Relaxed structures: Im-3m Li(100) on P42/nmc ZrO2(001)

5 cells of Li(100) on 5 of ZrO2(001), with [021] along [120]; the film is strained by +3.5% and +3.5% in the plane and −4.6% along its normal. The learned potential PET-MAD placed the film on the substrate, for up to three pairs of terminations. DFT then relaxed up to 6 Å on each side of the interface, with the rest of the substrate held and the rest of the film rigid, and the same atoms of each slab alone.

The interface (Li35O70Zr35), relaxed in r2SCAN+rVV10:
140
Lattice="3.5958 7.1917 0 -7.1917 3.5958 0 0 0 43.2" pbc="T T F"
O -5.412 3.603 7.312
O -1.817 3.603 7.312
O 1.779 3.603 7.312
O -1.817 7.199 7.312
O 1.779 7.199 7.312
Zr -1.815 1.804 8.26
Zr -5.41 5.4 8.26
Zr -1.815 5.4 8.26
Zr 1.781 5.4 8.26
Zr -1.815 8.995 8.26
O -3.612 1.808 9.197
O -0.016 1.808 9.197
O -3.612 5.404 9.197
O -0.016 5.404 9.197
O -3.612 9 9.197
O -5.41 3.605 9.929
O -1.815 3.605 9.929
O 1.781 3.605 9.929
O -1.815 7.201 9.929
O 1.781 7.201 9.929
Zr -3.615 3.597 10.899
Zr -0.019 3.597 10.899
Zr -3.615 7.193 10.899
Zr -0.019 7.193 10.899
Zr 3.577 7.193 10.899
O -0.006 1.799 11.905
O -3.602 5.395 11.905
O -0.006 5.395 11.905
O -3.602 8.991 11.905
O -0.006 8.991 11.905
O -5.395 3.596 12.509
O -1.799 3.596 12.509
O 1.796 3.596 12.509
O -1.8 7.192 12.509
O 1.796 7.192 12.509
Zr -1.798 1.798 13.519
Zr -5.394 5.394 13.519
Zr -1.798 5.394 13.519
Zr 1.798 5.394 13.519
Zr -1.798 8.99 13.519
O -3.596 1.798 14.56
O 0 1.798 14.56
O -3.596 5.394 14.56
O 0 5.394 14.56
O -3.596 8.99 14.56
O -5.394 3.596 15.079
O -1.798 3.596 15.079
O 1.798 3.596 15.079
O -1.798 7.192 15.079
O 1.798 7.192 15.079
Zr 0 0 16.119
Zr -3.596 3.596 16.119
Zr 0 3.596 16.119
Zr -3.596 7.192 16.119
Zr 0 7.192 16.119
O -3.596 1.798 17.161
O 0 1.798 17.161
O -3.596 5.394 17.161
O 0 5.394 17.161
O -3.596 8.99 17.161
O -5.394 3.596 17.679
O -1.798 3.596 17.679
O 1.798 3.596 17.679
O -1.798 7.192 17.679
O 1.798 7.192 17.679
Zr -1.798 1.798 18.72
Zr -5.394 5.394 18.72
Zr -1.798 5.394 18.72
Zr 1.798 5.394 18.72
Zr -1.798 8.99 18.72
O -3.598 1.832 19.739
O -0.001 1.84 19.743
O -3.6 5.437 19.739
O -0.005 5.434 19.746
O -3.599 9.029 19.75
O -5.4 3.623 20.331
O -1.81 3.627 20.306
O 1.78 3.631 20.31
O -1.816 7.223 20.3
O 1.792 7.221 20.32
Zr -3.584 3.576 21.338
Zr -0.012 3.586 21.337
Zr -3.614 7.18 21.321
Zr -0.013 7.192 21.311
Zr -3.591 10.767 21.34
O -0.095 1.791 22.321
O -3.69 5.386 22.316
O -0.072 5.407 22.339
O -3.69 8.978 22.348
O -0.085 8.977 22.313
O -1.877 7.184 22.94
O -5.547 3.58 23.03
O -1.884 3.599 22.956
O 1.703 3.587 22.962
O 1.693 7.191 23.004
Zr -1.878 1.803 23.927
Zr -5.475 5.391 23.904
Zr -1.845 5.411 23.917
Zr 1.683 5.399 23.934
Zr -1.924 8.928 23.97
O -3.705 2.163 24.843
O -0.059 1.913 24.922
O -0.084 5.04 24.935
O -3.679 5.374 24.908
O -3.742 8.77 24.967
Li -3.408 7.028 25.846
Li -3.724 3.751 25.934
Li 0.007 3.466 26.012
Li 0.046 8.241 26.248
Li -0.326 1.079 26.59
Li -0.39 5.763 26.663
Li -4.248 9.293 26.709
Li -4.707 5.763 27.815
Li -1.888 8.006 28.074
Li -2.569 2.817 28.216
Li 1.053 7.23 28.943
Li -5.485 3.408 29.079
Li 0.046 2.793 29.248
Li -2.146 5.432 29.24
Li -4.508 8.21 29.371
Li -2.594 2.944 31.031
Li 0.282 5.101 31.031
Li -4.752 5.82 31.031
Li 3.159 7.259 31.031
Li -1.875 7.978 31.031
Li -0.079 2.586 32.646
Li -5.113 3.305 32.646
Li -2.237 5.463 32.646
Li 0.64 7.62 32.646
Li -4.394 8.339 32.646
Li -2.597 2.951 34.223
Li 0.28 5.108 34.223
Li -4.755 5.827 34.223
Li 3.156 7.266 34.223
Li -1.878 7.985 34.223
Li -0.084 2.592 35.978
Li -5.118 3.311 35.978
Li -2.241 5.469 35.978
Li 0.635 7.626 35.978
Li -4.399 8.345 35.978

The strained slab of Im-3m Li(100) alone (Li35), relaxed in r2SCAN+rVV10:
35
Lattice="3.5958 7.1917 0 -7.1917 3.5958 0 0 0 23.04" pbc="T T F"
Li -0.126 2.623 6.576
Li -5.163 3.35 6.587
Li -2.296 5.49 6.59
Li 0.577 7.65 6.576
Li -4.429 8.378 6.578
Li -2.636 2.971 8.331
Li 0.239 5.126 8.327
Li -4.805 5.864 8.334
Li 3.106 7.298 8.325
Li -1.921 8.016 8.329
Li -0.122 2.608 9.911
Li -5.156 3.335 9.904
Li -2.279 5.489 9.904
Li 0.597 7.639 9.906
Li -4.434 8.373 9.906
Li -2.636 2.966 11.518
Li 0.241 5.124 11.518
Li -4.793 5.843 11.518
Li 3.118 7.281 11.518
Li -1.916 8.001 11.518
Li -0.121 2.608 13.132
Li -5.155 3.328 13.132
Li -2.278 5.485 13.132
Li 0.598 7.643 13.132
Li -4.436 8.362 13.132
Li -2.638 2.973 14.709
Li 0.238 5.131 14.709
Li -4.796 5.85 14.709
Li 3.115 7.288 14.709
Li -1.919 8.008 14.709
Li -0.125 2.615 16.464
Li -5.159 3.334 16.464
Li -2.283 5.491 16.464
Li 0.594 7.649 16.464
Li -4.44 8.368 16.464
